Relaxed structures from a DFT study of C at the (11-24)[1-100] symmetric tilt grain boundary in hcp Ru

They can include metastable forms and reference structures, such as a clean host or a free molecule. Learned potentials proposed many of the starting structures, and made any amorphous part.

A slab (1 C and 119 Ru atoms, net moment 5.6 μB), relaxed in r2SCAN with the first 20 atoms held:
120
Lattice="4.6836 -6.8859 0 4.6836 6.8859 0 0 0 37.31" pbc="T T F"
Ru 4.282 -0.715 16.455
Ru 2.748 2.728 16.455
Ru 7.431 2.728 16.455
Ru 4.282 6.171 16.455
Ru 5.079 -5.176 17.073
Ru 1.951 -1.733 17.073
Ru 6.635 -1.733 17.073
Ru 5.079 1.71 17.073
Ru 4.288 -2.728 18.237
Ru 2.741 0.715 18.237
Ru 7.425 0.715 18.237
Ru 4.289 4.158 18.237
Ru 5.077 -5.18 19.399
Ru 1.953 -1.737 19.399
Ru 6.638 -1.737 19.399
Ru 5.076 1.706 19.399
Ru 4.279 -0.718 20.015
Ru 2.751 2.725 20.015
Ru 7.434 2.725 20.015
Ru 4.279 6.168 20.015
Ru 4.287 -1.723 6.493
Ru 2.744 1.72 6.493
Ru 7.427 1.72 6.493
Ru 4.287 5.163 6.493
Ru 5.06 -6.206 7.266
Ru 1.97 -2.763 7.266
Ru 6.654 -2.763 7.266
Ru 5.06 0.68 7.266
Ru 4.314 -3.807 7.983
Ru 2.715 -0.365 7.982
Ru 7.399 -0.365 7.982
Ru 4.314 3.079 7.983
Ru 5.087 -1.439 8.863
Ru 1.944 2.005 8.863
Ru 6.628 2.004 8.863
Ru 5.087 5.447 8.863
Ru 4.294 -5.95 9.701
Ru 2.736 -2.508 9.701
Ru 7.42 -2.508 9.701
Ru 4.294 0.935 9.701
Ru 5.073 -3.574 10.542
Ru 1.957 -0.13 10.541
Ru 6.641 -0.13 10.542
Ru 5.073 3.312 10.542
Ru 4.295 -1.192 11.364
Ru 2.735 2.251 11.364
Ru 7.418 2.251 11.365
Ru 4.295 5.694 11.364
Ru 5.087 -5.692 12.215
Ru 1.944 -2.248 12.215
Ru 6.628 -2.248 12.215
Ru 5.087 1.194 12.215
Ru 4.302 -3.312 13.053
Ru 2.729 0.132 13.053
Ru 7.412 0.132 13.053
Ru 4.302 3.574 13.053
Ru 5.075 -0.923 13.898
Ru 1.955 2.52 13.898
Ru 6.639 2.52 13.898
Ru 5.075 5.963 13.898
Ru 4.259 -5.429 14.676
Ru 2.771 -1.987 14.677
Ru 7.455 -1.987 14.677
Ru 4.259 1.457 14.676
Ru 5.048 -3.056 15.612
Ru 1.982 0.387 15.611
Ru 6.666 0.386 15.612
Ru 5.048 3.83 15.612
Ru 5.047 -3.055 20.858
Ru 1.984 0.387 20.857
Ru 6.667 0.388 20.856
Ru 5.047 3.833 20.854
Ru 4.258 -5.435 21.794
Ru 2.771 -1.991 21.794
Ru 7.456 -1.99 21.793
Ru 4.261 1.451 21.797
Ru 5.075 -0.932 22.578
Ru 1.957 2.515 22.578
Ru 6.637 2.512 22.576
Ru 5.076 5.956 22.574
Ru 4.302 -3.314 23.426
Ru 2.728 0.125 23.427
Ru 7.408 0.128 23.422
Ru 4.303 3.568 23.425
Ru 5.084 -5.683 24.24
Ru 1.944 -2.246 24.248
Ru 6.63 -2.24 24.246
Ru 5.082 1.195 24.254
Ru 4.301 -1.199 25.119
Ru 2.738 2.246 25.113
Ru 7.416 2.246 25.104
Ru 4.287 5.689 25.098
Ru 5.077 -3.579 25.945
Ru 1.954 -0.129 25.931
Ru 6.634 -0.13 25.943
Ru 5.072 3.302 25.937
Ru 4.298 -5.943 26.752
Ru 2.736 -2.511 26.761
Ru 7.409 -2.51 26.775
Ru 4.299 0.928 26.775
Ru 5.069 -1.448 27.612
Ru 1.947 2.007 27.613
Ru 6.635 2.006 27.602
Ru 5.067 5.459 27.581
Ru 4.281 -3.862 28.443
Ru 2.731 -0.386 28.442
Ru 4.273 3.092 28.433
Ru 7.428 -0.365 28.506
Ru 5.052 -6.2 29.284
Ru 6.688 -2.797 29.348
Ru 1.923 -2.744 29.274
Ru 5.062 0.711 29.35
C 5.964 -0.989 29.806
Ru 4.404 5.175 30.009
Ru 2.735 1.715 30.069
Ru 7.401 1.837 30.06
Ru 4.207 -1.813 30.157
Ru 5.056 -4.193 30.823
Ru 1.976 -0.652 30.816
Ru 5.099 2.791 30.815

A slab (1 C and 120 Ru atoms, net moment 6 μB), relaxed in r2SCAN with the first 20 atoms held:
121
Lattice="4.6836 -6.8859 0 4.6836 6.8859 0 0 0 37.31" pbc="T T F"
Ru 4.282 -0.715 16.455
Ru 2.748 2.728 16.455
Ru 7.431 2.728 16.455
Ru 4.282 6.171 16.455
Ru 5.079 -5.176 17.073
Ru 1.951 -1.733 17.073
Ru 6.635 -1.733 17.073
Ru 5.079 1.71 17.073
Ru 4.288 -2.728 18.237
Ru 2.741 0.715 18.237
Ru 7.425 0.715 18.237
Ru 4.289 4.158 18.237
Ru 5.077 -5.18 19.399
Ru 1.953 -1.737 19.399
Ru 6.638 -1.737 19.399
Ru 5.076 1.706 19.399
Ru 4.279 -0.718 20.015
Ru 2.751 2.725 20.015
Ru 7.434 2.725 20.015
Ru 4.279 6.168 20.015
Ru 4.203 -1.769 6.436
Ru 2.739 1.716 6.48
Ru 7.466 1.827 6.474
Ru 4.425 5.156 6.472
C 6.008 -0.995 6.59
Ru 6.711 -2.769 7.21
Ru 1.909 -2.748 7.246
Ru 5.041 0.686 7.224
Ru 5.072 -6.215 7.277
Ru 7.435 -0.34 7.945
Ru 4.332 -3.812 8.005
Ru 2.703 -0.369 7.983
Ru 4.289 3.09 8.013
Ru 5.073 -1.45 8.865
Ru 1.941 2.005 8.858
Ru 6.638 2.009 8.853
Ru 5.067 5.468 8.887
Ru 4.296 -5.934 9.717
Ru 2.744 -2.51 9.703
Ru 7.415 -2.503 9.71
Ru 4.29 0.939 9.701
Ru 5.076 -3.573 10.538
Ru 1.957 -0.131 10.54
Ru 6.638 -0.127 10.535
Ru 5.071 3.309 10.537
Ru 4.298 -1.195 11.361
Ru 2.735 2.254 11.364
Ru 7.415 2.252 11.364
Ru 4.292 5.693 11.376
Ru 5.089 -5.693 12.221
Ru 1.944 -2.248 12.212
Ru 6.626 -2.245 12.217
Ru 5.085 1.192 12.209
Ru 4.301 -3.308 13.052
Ru 2.728 0.131 13.052
Ru 7.41 0.134 13.054
Ru 4.303 3.575 13.054
Ru 5.075 -0.923 13.896
Ru 1.956 2.521 13.897
Ru 6.637 2.519 13.896
Ru 5.076 5.963 13.895
Ru 4.258 -5.427 14.679
Ru 2.77 -1.985 14.678
Ru 7.454 -1.984 14.679
Ru 4.259 1.458 14.676
Ru 5.047 -3.055 15.611
Ru 1.983 0.388 15.613
Ru 6.666 0.387 15.61
Ru 5.049 3.83 15.612
Ru 5.046 -3.054 20.855
Ru 1.984 0.389 20.855
Ru 6.668 0.389 20.855
Ru 5.046 3.832 20.855
Ru 4.259 -5.437 21.796
Ru 2.771 -1.994 21.796
Ru 7.455 -1.994 21.796
Ru 4.259 1.449 21.796
Ru 5.075 -0.932 22.577
Ru 1.956 2.511 22.577
Ru 6.639 2.511 22.577
Ru 5.075 5.954 22.577
Ru 4.304 -3.317 23.426
Ru 2.726 0.126 23.426
Ru 7.41 0.126 23.426
Ru 4.304 3.569 23.426
Ru 5.084 -5.683 24.243
Ru 1.946 -2.24 24.243
Ru 6.63 -2.24 24.243
Ru 5.084 1.203 24.243
Ru 4.294 -1.198 25.111
Ru 2.736 2.245 25.111
Ru 7.42 2.245 25.11
Ru 4.295 5.688 25.111
Ru 5.077 -3.579 25.938
Ru 1.952 -0.136 25.938
Ru 6.636 -0.136 25.938
Ru 5.077 3.307 25.938
Ru 4.3 -5.955 26.77
Ru 2.729 -2.512 26.77
Ru 7.413 -2.512 26.77
Ru 4.3 0.931 26.77
Ru 5.08 -1.442 27.603
Ru 1.95 2.002 27.603
Ru 6.634 2.001 27.603
Ru 5.08 5.444 27.603
Ru 4.288 -3.831 28.451
Ru 2.743 -0.389 28.452
Ru 7.426 -0.389 28.452
Ru 4.287 3.055 28.451
Ru 5.058 -6.191 29.32
Ru 1.971 -2.748 29.319
Ru 6.654 -2.748 29.319
Ru 5.058 0.694 29.32
Ru 4.313 -1.701 30.047
Ru 2.717 1.742 30.047
Ru 7.4 1.742 30.047
Ru 4.313 5.185 30.047
Ru 5.083 -4.108 30.817
Ru 1.948 -0.663 30.817
Ru 6.632 -0.663 30.817
Ru 5.083 2.778 30.817

A slab (1 C and 119 Ru atoms, net moment 4.4 μB), relaxed in r2SCAN with the first 20 atoms held:
120
Lattice="4.6836 -6.8859 0 4.6836 6.8859 0 0 0 37.31" pbc="T T F"
Ru 4.282 -0.715 16.455
Ru 2.748 2.728 16.455
Ru 7.431 2.728 16.455
Ru 4.282 6.171 16.455
Ru 5.079 -5.176 17.073
Ru 1.951 -1.733 17.073
Ru 6.635 -1.733 17.073
Ru 5.079 1.71 17.073
Ru 4.288 -2.728 18.237
Ru 2.741 0.715 18.237
Ru 7.425 0.715 18.237
Ru 4.289 4.158 18.237
Ru 5.077 -5.18 19.399
Ru 1.953 -1.737 19.399
Ru 6.638 -1.737 19.399
Ru 5.076 1.706 19.399
Ru 4.279 -0.718 20.015
Ru 2.751 2.725 20.015
Ru 7.434 2.725 20.015
Ru 4.279 6.168 20.015
Ru 4.287 -1.722 6.493
Ru 2.744 1.72 6.493
Ru 7.427 1.72 6.493
Ru 4.287 5.163 6.493
Ru 5.06 -6.206 7.266
Ru 1.97 -2.763 7.266
Ru 6.654 -2.763 7.266
Ru 5.06 0.68 7.266
Ru 4.314 -3.807 7.983
Ru 2.715 -0.365 7.982
Ru 7.399 -0.365 7.982
Ru 4.314 3.079 7.983
Ru 5.087 -1.439 8.863
Ru 1.944 2.005 8.864
Ru 6.628 2.005 8.864
Ru 5.087 5.447 8.863
Ru 4.294 -5.95 9.701
Ru 2.736 -2.508 9.701
Ru 7.42 -2.507 9.701
Ru 4.294 0.936 9.701
Ru 5.073 -3.573 10.542
Ru 1.957 -0.13 10.542
Ru 6.641 -0.13 10.541
Ru 5.073 3.312 10.542
Ru 4.295 -1.191 11.364
Ru 2.735 2.251 11.365
Ru 7.418 2.251 11.365
Ru 4.295 5.694 11.364
Ru 5.087 -5.691 12.215
Ru 1.944 -2.248 12.215
Ru 6.628 -2.248 12.215
Ru 5.087 1.194 12.215
Ru 4.302 -3.311 13.053
Ru 2.728 0.132 13.053
Ru 7.412 0.132 13.053
Ru 4.302 3.575 13.053
Ru 5.075 -0.923 13.898
Ru 1.955 2.52 13.898
Ru 6.639 2.521 13.898
Ru 5.075 5.963 13.898
Ru 4.259 -5.429 14.677
Ru 2.771 -1.986 14.677
Ru 7.454 -1.986 14.677
Ru 4.259 1.457 14.676
Ru 5.048 -3.056 15.612
Ru 1.982 0.387 15.612
Ru 6.666 0.387 15.612
Ru 5.048 3.829 15.612
Ru 5.047 -3.055 20.856
Ru 1.983 0.388 20.855
Ru 6.667 0.386 20.857
Ru 5.047 3.83 20.858
Ru 4.261 -5.437 21.797
Ru 2.773 -1.991 21.795
Ru 7.456 -1.989 21.794
Ru 4.257 1.45 21.794
Ru 5.078 -0.928 22.569
Ru 1.956 2.516 22.575
Ru 6.64 2.518 22.571
Ru 5.076 5.956 22.58
Ru 4.305 -3.315 23.422
Ru 2.727 0.129 23.426
Ru 7.411 0.127 23.428
Ru 4.301 3.573 23.422
Ru 1.948 -2.237 24.246
Ru 6.63 -2.248 24.249
Ru 5.084 1.205 24.241
Ru 5.086 -5.69 24.253
Ru 4.293 -1.2 25.104
Ru 2.734 2.247 25.113
Ru 7.423 2.247 25.106
Ru 4.296 5.69 25.124
Ru 5.079 -3.583 25.929
Ru 1.952 -0.133 25.939
Ru 6.644 -0.129 25.927
Ru 5.077 3.306 25.929
Ru 4.304 -5.943 26.786
Ru 2.738 -2.515 26.773
Ru 7.405 -2.514 26.775
Ru 4.295 0.929 26.759
Ru 5.081 -1.445 27.57
Ru 1.943 1.995 27.617
Ru 6.634 2.015 27.588
Ru 5.093 5.473 27.635
Ru 4.29 3.062 28.419
Ru 4.283 -3.82 28.477
Ru 2.717 -0.38 28.476
Ru 7.431 -0.379 28.458
Ru 5.08 0.681 29.249
Ru 1.97 -2.739 29.281
Ru 6.61 -2.726 29.299
Ru 5.069 -6.219 29.356
Ru 4.34 -1.675 29.977
Ru 2.834 1.712 30.04
Ru 7.317 1.712 30.049
Ru 4.249 5.092 30.067
Ru 6.638 -0.665 30.815
Ru 5.088 2.816 30.789
C 5.855 -5.06 30.875
Ru 4.449 -3.922 31.07

A slab (119 Ru atoms, net moment 5.8 μB), relaxed in r2SCAN with the first 20 atoms held:
119
Lattice="4.6836 -6.8859 0 4.6836 6.8859 0 0 0 37.31" pbc="T T F"
Ru 4.282 -0.714 16.456
Ru 2.748 2.728 16.456
Ru 7.431 2.728 16.456
Ru 4.282 6.171 16.456
Ru 5.079 -5.176 17.073
Ru 1.951 -1.733 17.073
Ru 6.635 -1.733 17.073
Ru 5.079 1.71 17.073
Ru 4.289 -2.728 18.236
Ru 2.741 0.715 18.236
Ru 7.425 0.715 18.236
Ru 4.289 4.158 18.236
Ru 5.076 -5.18 19.398
Ru 1.954 -1.737 19.398
Ru 6.637 -1.737 19.398
Ru 5.076 1.706 19.398
Ru 4.279 -0.718 20.015
Ru 2.751 2.725 20.015
Ru 7.434 2.725 20.015
Ru 4.279 6.168 20.015
Ru 4.287 -1.722 6.494
Ru 2.744 1.72 6.494
Ru 7.427 1.72 6.494
Ru 4.287 5.163 6.493
Ru 5.06 -6.206 7.266
Ru 1.97 -2.763 7.266
Ru 6.654 -2.763 7.266
Ru 5.06 0.68 7.266
Ru 4.314 -3.807 7.983
Ru 2.715 -0.365 7.982
Ru 7.399 -0.365 7.982
Ru 4.314 3.079 7.983
Ru 5.087 -1.439 8.864
Ru 1.944 2.005 8.864
Ru 6.628 2.005 8.864
Ru 5.087 5.447 8.864
Ru 4.294 -5.95 9.701
Ru 2.736 -2.507 9.701
Ru 7.42 -2.507 9.701
Ru 4.294 0.936 9.701
Ru 5.073 -3.573 10.542
Ru 1.957 -0.13 10.542
Ru 6.641 -0.13 10.542
Ru 5.073 3.312 10.542
Ru 4.295 -1.191 11.364
Ru 2.735 2.251 11.365
Ru 7.418 2.251 11.365
Ru 4.295 5.695 11.364
Ru 5.087 -5.691 12.215
Ru 1.944 -2.248 12.215
Ru 6.628 -2.248 12.215
Ru 5.087 1.195 12.215
Ru 4.302 -3.311 13.053
Ru 2.729 0.132 13.053
Ru 7.412 0.132 13.053
Ru 4.302 3.575 13.053
Ru 5.075 -0.923 13.899
Ru 1.955 2.521 13.898
Ru 6.639 2.521 13.898
Ru 5.075 5.963 13.898
Ru 4.259 -5.429 14.677
Ru 2.771 -1.986 14.677
Ru 7.455 -1.986 14.677
Ru 4.259 1.457 14.677
Ru 5.048 -3.056 15.612
Ru 1.982 0.387 15.612
Ru 6.666 0.387 15.612
Ru 5.048 3.83 15.612
Ru 5.047 -3.055 20.856
Ru 1.983 0.388 20.855
Ru 6.667 0.386 20.858
Ru 5.047 3.83 20.857
Ru 4.262 -5.435 21.797
Ru 2.771 -1.992 21.796
Ru 7.456 -1.99 21.793
Ru 4.258 1.449 21.796
Ru 5.076 -0.93 22.572
Ru 1.955 2.515 22.575
Ru 6.64 2.513 22.578
Ru 5.075 5.955 22.578
Ru 4.304 -3.316 23.423
Ru 2.724 0.127 23.427
Ru 7.411 0.13 23.425
Ru 4.303 3.57 23.421
Ru 1.944 -2.237 24.247
Ru 6.63 -2.243 24.244
Ru 5.084 1.204 24.244
Ru 5.085 -5.691 24.251
Ru 4.292 -1.196 25.104
Ru 2.737 2.248 25.106
Ru 7.417 2.25 25.112
Ru 4.298 5.686 25.113
Ru 5.08 -3.581 25.925
Ru 1.954 -0.132 25.95
Ru 6.637 -0.127 25.931
Ru 5.077 3.299 25.937
Ru 4.304 -5.96 26.768
Ru 2.733 -2.506 26.777
Ru 7.406 -2.502 26.767
Ru 4.291 0.923 26.77
Ru 5.086 -1.45 27.587
Ru 1.949 1.992 27.605
Ru 6.635 2.021 27.621
Ru 5.085 5.443 27.614
Ru 4.289 -3.838 28.433
Ru 7.424 -0.371 28.442
Ru 4.276 3.039 28.43
Ru 2.706 -0.37 28.514
Ru 5.084 -6.197 29.274
Ru 1.977 -2.748 29.299
Ru 6.644 -2.73 29.321
Ru 5.049 0.693 29.302
Ru 4.35 -1.712 29.978
Ru 2.698 1.794 30.034
Ru 4.271 5.125 30.031
Ru 7.42 1.76 30.08
Ru 5.078 -4.133 30.789
Ru 6.644 -0.638 30.808
Ru 5.101 2.776 30.782

A slab (119 Ru atoms, net moment 4.6 μB), relaxed in r2SCAN with the first 20 atoms held:
119
Lattice="4.6836 -6.8859 0 4.6836 6.8859 0 0 0 37.31" pbc="T T F"
Ru 4.282 -0.715 16.455
Ru 2.748 2.728 16.455
Ru 7.431 2.728 16.455
Ru 4.282 6.171 16.455
Ru 5.079 -5.176 17.073
Ru 1.951 -1.733 17.073
Ru 6.635 -1.733 17.073
Ru 5.079 1.71 17.073
Ru 4.288 -2.728 18.237
Ru 2.741 0.715 18.237
Ru 7.425 0.715 18.237
Ru 4.289 4.158 18.237
Ru 5.077 -5.18 19.399
Ru 1.953 -1.737 19.399
Ru 6.638 -1.737 19.399
Ru 5.076 1.706 19.399
Ru 4.279 -0.718 20.015
Ru 2.751 2.725 20.015
Ru 7.434 2.725 20.015
Ru 4.279 6.168 20.015
Ru 4.287 -1.722 6.493
Ru 2.744 1.72 6.493
Ru 7.427 1.72 6.493
Ru 4.287 5.163 6.493
Ru 5.06 -6.206 7.266
Ru 1.97 -2.763 7.266
Ru 6.654 -2.763 7.266
Ru 5.059 0.68 7.266
Ru 4.314 -3.807 7.983
Ru 2.715 -0.365 7.982
Ru 7.399 -0.365 7.982
Ru 4.314 3.079 7.983
Ru 5.087 -1.439 8.863
Ru 1.944 2.005 8.863
Ru 6.628 2.005 8.864
Ru 5.087 5.447 8.863
Ru 4.294 -5.95 9.701
Ru 2.736 -2.508 9.701
Ru 7.42 -2.508 9.701
Ru 4.294 0.935 9.701
Ru 5.073 -3.574 10.542
Ru 1.957 -0.13 10.541
Ru 6.641 -0.13 10.541
Ru 5.073 3.312 10.542
Ru 4.295 -1.192 11.364
Ru 2.735 2.251 11.365
Ru 7.418 2.251 11.365
Ru 4.295 5.694 11.364
Ru 5.087 -5.692 12.215
Ru 1.944 -2.248 12.215
Ru 6.628 -2.248 12.215
Ru 5.087 1.194 12.215
Ru 4.302 -3.312 13.053
Ru 2.728 0.132 13.053
Ru 7.412 0.132 13.053
Ru 4.301 3.574 13.053
Ru 5.075 -0.923 13.898
Ru 1.955 2.52 13.898
Ru 6.639 2.52 13.898
Ru 5.075 5.963 13.898
Ru 4.259 -5.429 14.677
Ru 2.771 -1.987 14.677
Ru 7.455 -1.986 14.677
Ru 4.259 1.456 14.676
Ru 5.048 -3.056 15.612
Ru 1.982 0.387 15.612
Ru 6.666 0.386 15.612
Ru 5.048 3.829 15.612
Ru 5.047 -3.055 20.856
Ru 1.983 0.388 20.855
Ru 6.667 0.386 20.858
Ru 5.047 3.83 20.857
Ru 4.261 -5.435 21.797
Ru 2.771 -1.992 21.796
Ru 7.456 -1.99 21.793
Ru 4.258 1.449 21.797
Ru 5.076 -0.93 22.573
Ru 1.955 2.515 22.575
Ru 6.639 2.513 22.578
Ru 5.075 5.955 22.578
Ru 4.303 -3.317 23.423
Ru 2.724 0.127 23.427
Ru 7.411 0.13 23.426
Ru 4.303 3.57 23.421
Ru 1.944 -2.237 24.247
Ru 6.63 -2.244 24.245
Ru 5.083 1.204 24.245
Ru 5.085 -5.691 24.252
Ru 4.292 -1.196 25.104
Ru 2.737 2.248 25.107
Ru 7.417 2.25 25.112
Ru 4.298 5.686 25.114
Ru 5.08 -3.582 25.926
Ru 6.637 -0.127 25.932
Ru 5.076 3.299 25.937
Ru 1.954 -0.132 25.95
Ru 4.304 -5.96 26.768
Ru 2.733 -2.506 26.777
Ru 7.407 -2.503 26.768
Ru 4.291 0.923 26.77
Ru 5.086 -1.45 27.588
Ru 1.948 1.992 27.606
Ru 6.635 2.021 27.621
Ru 5.085 5.442 27.614
Ru 4.289 -3.838 28.434
Ru 7.423 -0.37 28.444
Ru 4.276 3.038 28.433
Ru 2.707 -0.368 28.514
Ru 5.083 -6.199 29.272
Ru 1.977 -2.747 29.298
Ru 6.644 -2.729 29.321
Ru 5.047 0.692 29.297
Ru 4.349 -1.712 29.979
Ru 2.697 1.796 30.036
Ru 4.271 5.125 30.033
Ru 7.421 1.763 30.082
Ru 5.076 -4.134 30.79
Ru 6.646 -0.636 30.809
Ru 5.1 2.777 30.784

A slab (120 Ru atoms, net moment 6.1 μB), relaxed in r2SCAN with the first 20 atoms held:
120
Lattice="4.6836 -6.8859 0 4.6836 6.8859 0 0 0 37.31" pbc="T T F"
Ru 4.282 -0.715 16.455
Ru 2.748 2.728 16.455
Ru 7.431 2.728 16.455
Ru 4.282 6.171 16.455
Ru 5.079 -5.176 17.073
Ru 1.951 -1.733 17.073
Ru 6.635 -1.733 17.073
Ru 5.079 1.71 17.073
Ru 4.288 -2.728 18.237
Ru 2.741 0.715 18.237
Ru 7.425 0.715 18.237
Ru 4.289 4.158 18.237
Ru 5.077 -5.18 19.399
Ru 1.953 -1.737 19.399
Ru 6.638 -1.737 19.399
Ru 5.076 1.706 19.399
Ru 4.279 -0.718 20.015
Ru 2.751 2.725 20.015
Ru 7.434 2.725 20.015
Ru 4.279 6.168 20.015
Ru 4.287 -1.722 6.493
Ru 2.744 1.72 6.493
Ru 7.427 1.72 6.493
Ru 4.287 5.163 6.493
Ru 5.06 -6.206 7.266
Ru 1.97 -2.763 7.266
Ru 6.654 -2.763 7.266
Ru 5.059 0.68 7.266
Ru 4.314 -3.807 7.983
Ru 2.715 -0.365 7.982
Ru 7.399 -0.365 7.982
Ru 4.314 3.079 7.983
Ru 5.087 -1.439 8.863
Ru 1.944 2.005 8.863
Ru 6.628 2.005 8.863
Ru 5.087 5.447 8.863
Ru 4.294 -5.95 9.701
Ru 2.736 -2.508 9.701
Ru 7.42 -2.508 9.701
Ru 4.294 0.935 9.701
Ru 5.073 -3.574 10.541
Ru 1.957 -0.13 10.541
Ru 6.641 -0.13 10.541
Ru 5.073 3.312 10.541
Ru 4.295 -1.191 11.364
Ru 2.735 2.251 11.364
Ru 7.418 2.251 11.364
Ru 4.295 5.694 11.364
Ru 5.087 -5.691 12.215
Ru 1.944 -2.248 12.215
Ru 6.628 -2.248 12.215
Ru 5.087 1.194 12.215
Ru 4.302 -3.312 13.053
Ru 2.728 0.131 13.053
Ru 7.412 0.131 13.053
Ru 4.302 3.574 13.053
Ru 5.075 -0.923 13.898
Ru 1.955 2.52 13.898
Ru 6.639 2.52 13.898
Ru 5.075 5.963 13.898
Ru 4.259 -5.429 14.676
Ru 2.771 -1.987 14.677
Ru 7.455 -1.987 14.677
Ru 4.259 1.457 14.676
Ru 5.048 -3.056 15.612
Ru 1.982 0.387 15.612
Ru 6.666 0.386 15.612
Ru 5.048 3.83 15.612
Ru 5.047 -3.054 20.854
Ru 1.984 0.388 20.855
Ru 6.668 0.389 20.855
Ru 5.047 3.832 20.855
Ru 4.26 -5.437 21.796
Ru 2.772 -1.994 21.796
Ru 7.456 -1.994 21.796
Ru 4.26 1.449 21.796
Ru 5.076 -0.932 22.576
Ru 1.957 2.511 22.577
Ru 6.641 2.511 22.577
Ru 5.076 5.954 22.576
Ru 4.305 -3.317 23.426
Ru 2.728 0.126 23.426
Ru 7.411 0.126 23.426
Ru 4.305 3.569 23.427
Ru 5.085 -5.683 24.243
Ru 1.948 -2.24 24.243
Ru 6.632 -2.24 24.243
Ru 5.085 1.203 24.243
Ru 4.296 -1.198 25.111
Ru 2.738 2.244 25.111
Ru 7.421 2.244 25.111
Ru 4.296 5.688 25.11
Ru 5.08 -3.579 25.937
Ru 1.954 -0.136 25.937
Ru 6.638 -0.136 25.938
Ru 5.08 3.306 25.938
Ru 4.303 -5.955 26.77
Ru 2.732 -2.514 26.769
Ru 7.415 -2.513 26.769
Ru 4.303 0.93 26.771
Ru 5.083 -1.443 27.603
Ru 1.952 2.001 27.602
Ru 6.636 1.999 27.604
Ru 5.082 5.444 27.603
Ru 4.29 -3.833 28.452
Ru 2.744 -0.392 28.453
Ru 7.43 -0.39 28.452
Ru 4.291 3.055 28.455
Ru 5.064 -6.191 29.315
Ru 1.974 -2.75 29.312
Ru 6.658 -2.748 29.316
Ru 5.061 0.694 29.323
Ru 2.72 1.74 30.045
Ru 7.404 1.74 30.047
Ru 4.316 5.189 30.049
Ru 4.315 -1.699 30.053
Ru 5.085 -4.103 30.818
Ru 1.953 -0.665 30.818
Ru 6.635 -0.666 30.817
Ru 5.087 2.778 30.818

A slab (1 C and 120 Ru atoms, net moment 6.8 μB), relaxed in r2SCAN with the first 20 atoms held:
121
Lattice="4.6836 -6.8859 0 4.6836 6.8859 0 0 0 37.31" pbc="T T F"
Ru 4.282 -0.715 16.455
Ru 2.748 2.728 16.455
Ru 7.431 2.728 16.455
Ru 4.282 6.171 16.455
Ru 5.079 -5.176 17.073
Ru 1.951 -1.733 17.073
Ru 6.635 -1.733 17.073
Ru 5.079 1.71 17.073
Ru 4.288 -2.728 18.237
Ru 2.741 0.715 18.237
Ru 7.425 0.715 18.237
Ru 4.289 4.158 18.237
Ru 5.077 -5.18 19.399
Ru 1.953 -1.737 19.399
Ru 6.638 -1.737 19.399
Ru 5.076 1.706 19.399
Ru 4.279 -0.718 20.015
Ru 2.751 2.725 20.015
Ru 7.434 2.725 20.015
Ru 4.279 6.168 20.015
Ru 4.287 -1.722 6.493
Ru 2.744 1.72 6.493
Ru 7.427 1.72 6.493
Ru 4.287 5.164 6.493
Ru 5.06 -6.206 7.266
Ru 1.97 -2.763 7.266
Ru 6.654 -2.763 7.266
Ru 5.059 0.68 7.266
Ru 4.314 -3.807 7.983
Ru 2.715 -0.365 7.982
Ru 7.399 -0.365 7.982
Ru 4.314 3.079 7.983
Ru 5.087 -1.439 8.863
Ru 1.944 2.005 8.863
Ru 6.628 2.005 8.863
Ru 5.087 5.447 8.863
Ru 4.294 -5.95 9.701
Ru 2.736 -2.508 9.701
Ru 7.42 -2.507 9.701
Ru 4.294 0.936 9.701
Ru 5.073 -3.574 10.542
Ru 1.957 -0.13 10.541
Ru 6.641 -0.13 10.541
Ru 5.073 3.312 10.541
Ru 4.295 -1.191 11.364
Ru 2.735 2.251 11.364
Ru 7.418 2.251 11.364
Ru 4.295 5.694 11.364
Ru 5.087 -5.691 12.215
Ru 1.944 -2.248 12.215
Ru 6.628 -2.248 12.215
Ru 5.087 1.195 12.215
Ru 4.302 -3.311 13.053
Ru 2.729 0.132 13.053
Ru 7.412 0.132 13.053
Ru 4.302 3.574 13.053
Ru 5.075 -0.923 13.898
Ru 1.955 2.52 13.898
Ru 6.639 2.521 13.898
Ru 5.075 5.963 13.898
Ru 4.259 -5.429 14.676
Ru 2.771 -1.986 14.676
Ru 7.455 -1.987 14.676
Ru 4.26 1.457 14.676
Ru 5.048 -3.056 15.612
Ru 1.982 0.387 15.612
Ru 6.666 0.386 15.612
Ru 5.048 3.83 15.612
Ru 5.046 -3.054 20.856
Ru 1.984 0.389 20.856
Ru 6.668 0.389 20.856
Ru 5.047 3.831 20.856
Ru 4.258 -5.433 21.79
Ru 2.771 -1.992 21.796
Ru 7.456 -1.993 21.795
Ru 4.261 1.448 21.797
Ru 5.076 -0.932 22.577
Ru 1.955 2.513 22.575
Ru 6.64 2.513 22.576
Ru 5.074 5.951 22.581
Ru 4.303 -3.319 23.426
Ru 2.724 0.128 23.424
Ru 7.413 0.122 23.43
Ru 4.305 3.567 23.431
Ru 5.084 -5.686 24.248
Ru 1.947 -2.244 24.247
Ru 6.63 -2.242 24.245
Ru 5.084 1.205 24.245
Ru 4.298 -1.193 25.106
Ru 7.421 2.244 25.109
Ru 2.74 2.258 25.095
Ru 4.294 5.69 25.111
Ru 5.082 -3.583 25.933
Ru 1.956 -0.132 25.941
Ru 6.636 -0.137 25.938
Ru 5.076 3.305 25.945
Ru 2.731 -2.499 26.749
Ru 4.303 -5.958 26.774
Ru 7.41 -2.519 26.776
Ru 4.29 0.928 26.779
Ru 5.075 -1.43 27.602
Ru 1.952 1.989 27.598
Ru 6.646 2.007 27.601
Ru 5.085 5.441 27.607
Ru 7.426 -0.381 28.44
Ru 4.299 -3.815 28.453
Ru 2.728 -0.412 28.456
Ru 4.286 3.071 28.477
Ru 5.062 -6.205 29.326
Ru 2.002 -2.767 29.288
Ru 6.636 -2.741 29.305
Ru 5.093 0.667 29.285
Ru 7.457 1.737 30.047
Ru 4.307 -1.728 30.057
Ru 2.633 1.756 30.102
Ru 4.299 5.192 30.079
Ru 5.032 -4.095 30.836
Ru 1.904 -0.74 30.83
Ru 6.692 -0.682 30.832
Ru 5.154 2.846 30.919
C 4.236 1.173 30.993
